Relaxed point defects in SrSnO3 (Pm-3m)

Each is one defect in a periodic cell, named by the atoms that it adds and removes. Nearby atoms may have rearranged, and its site needn't be the most stable one. Unless it was free, the lattice is the bulk crystal's, which may come from another functional.

One O vacancy (O47Sn16Sr16), relaxed in r2SCAN:
79
Lattice="-8.1198 -8.1198 0 0 8.1198 8.1198 -8.1198 0 -8.1198" pbc="T T T"
Sr -12.212 -4.084 -8.096
Sn -14.461 -6.09 -6.09
O -12.372 -6.09 -6.09
O -10.311 -4.085 -6.09
Sn -10.139 -2.063 -6.09
O -9.931 -0.043 -6.09
O -6.309 -0.043 -6.09
Sr -12.212 -8.096 -4.084
O -10.311 -6.09 -4.085
Sr -12.212 -4.084 -4.084
O -10.136 -2.029 -4.059
O -6.103 -2.029 -4.059
Sr -8.12 -0.09 -3.97
O -9.931 2.03 -4.017
O -6.309 2.03 -4.017
Sn -10.139 -6.09 -2.063
O -10.136 -4.059 -2.029
O -6.103 -4.059 -2.029
Sn -14.197 -2.03 -2.03
O -12.18 -2.03 -2.03
Sn -10.162 -2.03 -2.03
O -8.12 -2.03 -2.03
Sn -6.078 -2.03 -2.03
O -4.06 -2.03 -2.03
O -10.136 -0.001 -2.031
O -6.103 -0.001 -2.031
Sn -10.139 2.03 -1.997
Sn -6.101 2.03 -1.997
O -4.06 2.03 -2.03
O -10.136 4.061 -2.031
O -6.103 4.061 -2.031
O -8.12 2.03 -1.723
Sr -8.12 -3.97 -0.09
O -9.931 -6.09 -0.043
O -6.309 -6.09 -0.043
O -10.136 -2.031 -0.001
O -6.103 -2.031 -0.001
Sr -12.212 0.024 0.024
Sr -8.12 0.012 0.012
Sr -4.027 0.024 0.024
O -10.311 2.03 0.025
O -5.929 2.03 0.025
Sr -8.12 4.048 0.012
Sr -4.027 4.036 0.024
O -10.136 6.091 -0.001
O -6.103 6.091 -0.001
O -9.931 -4.017 2.03
O -6.309 -4.017 2.03
Sn -10.139 -1.997 2.03
Sn -6.101 -1.997 2.03
O -4.06 -2.03 2.03
O -8.12 -1.723 2.03
O -10.311 0.025 2.03
O -5.929 0.025 2.03
Sn -10.233 2.03 2.03
O -8.12 2.03 2.03
Sn -6.006 2.03 2.03
O -3.867 2.03 2.03
Sn -1.778 2.03 2.03
O -5.929 4.035 2.03
O -8.12 5.783 2.03
Sn -6.101 6.057 2.03
O -4.06 6.09 2.03
Sr -8.12 0.012 4.048
Sr -4.027 0.024 4.036
O -5.929 2.03 4.035
Sr -8.12 4.048 4.048
Sr -4.027 4.036 4.036
O -10.136 -2.031 4.061
O -6.103 -2.031 4.061
Sr 0 4.15 4.15
O -8.12 2.03 5.783
O -10.136 -0.001 6.091
O -6.103 -0.001 6.091
Sn -6.101 2.03 6.057
O -4.06 2.03 6.09
Sn -2.042 6.09 6.09
O 0 6.09 6.09
Sr 0 8.029 8.029
